Relaxed crystal structures

KInSn2S6 (Cm), relaxed in r2SCAN+rVV10:
{"group": "Cm", "cell": {"a": 6.41, "b": 11.103, "c": 7.991, "beta": 105.08}, "sites": [["In", "2a", 0, 0, 0], ["Sn", "4b", 0.0002, 0.334, 0.007], ["K", "2a", 0.16, 0, 0.503], ["S", "2a", 0.4031, 0, 0.1959], ["S", "4b", 0.8909, 0.1703, 0.1934], ["S", "2a", 0.596, 0, 0.8162], ["S", "4b", 0.1113, 0.1717, 0.8163]]}

KInSn2S6 (C2/m), relaxed in r2SCAN+rVV10:
{"group": "C2/m", "cell": {"a": 6.413, "b": 11.114, "c": 8.058, "beta": 106.58}, "sites": [["In", "2a", 0, 0, 0], ["Sn", "4g", 0, 0.3346, 0], ["K", "2d", 0.5, 0, 0.5], ["S", "4i", 0.7272, 0, 0.1904], ["S", "8j", 0.2383, 0.1707, 0.1877]]}

KScSn2S6 (C2/m), relaxed in r2SCAN+rVV10:
{"group": "C2/m", "cell": {"a": 6.383, "b": 11.09, "c": 8.027, "beta": 106.14}, "sites": [["Sc", "2a", 0, 0, 0], ["Sn", "4g", 0, 0.3345, 0], ["K", "2d", 0.5, 0, 0.5], ["S", "4i", 0.729, 0, 0.1893], ["S", "8j", 0.2353, 0.1694, 0.1871]]}

KInSn2S6 (Cmcm), relaxed in r2SCAN+rVV10:
{"group": "Cmcm", "cell": {"a": 11.111, "b": 6.408, "c": 15.492}, "sites": [["In", "4a", 0, 0, 0], ["Sn", "8e", 0.3346, 0, 0], ["K", "4c", 0, 0.6787, 0.25], ["S", "8f", 0, 0.341, 0.095], ["S", "16h", 0.1706, 0.8288, 0.0936]]}

KInSn2S6 (C2/m), relaxed in r2SCAN+rVV10:
{"group": "C2/m", "cell": {"a": 6.451, "b": 11.173, "c": 13.64, "beta": 98.79}, "sites": [["In", "4i", 0.0683, 0, 0.2148], ["Sn", "8j", 0.0713, 0.3327, 0.2167], ["K", "4h", 0, 0.1636, 0.5], ["S", "4i", 0.7649, 0, 0.3288], ["S", "8j", 0.2766, 0.1703, 0.3285], ["S", "4i", 0.3786, 0, 0.1139], ["S", "8j", 0.8662, 0.1707, 0.1126]]}
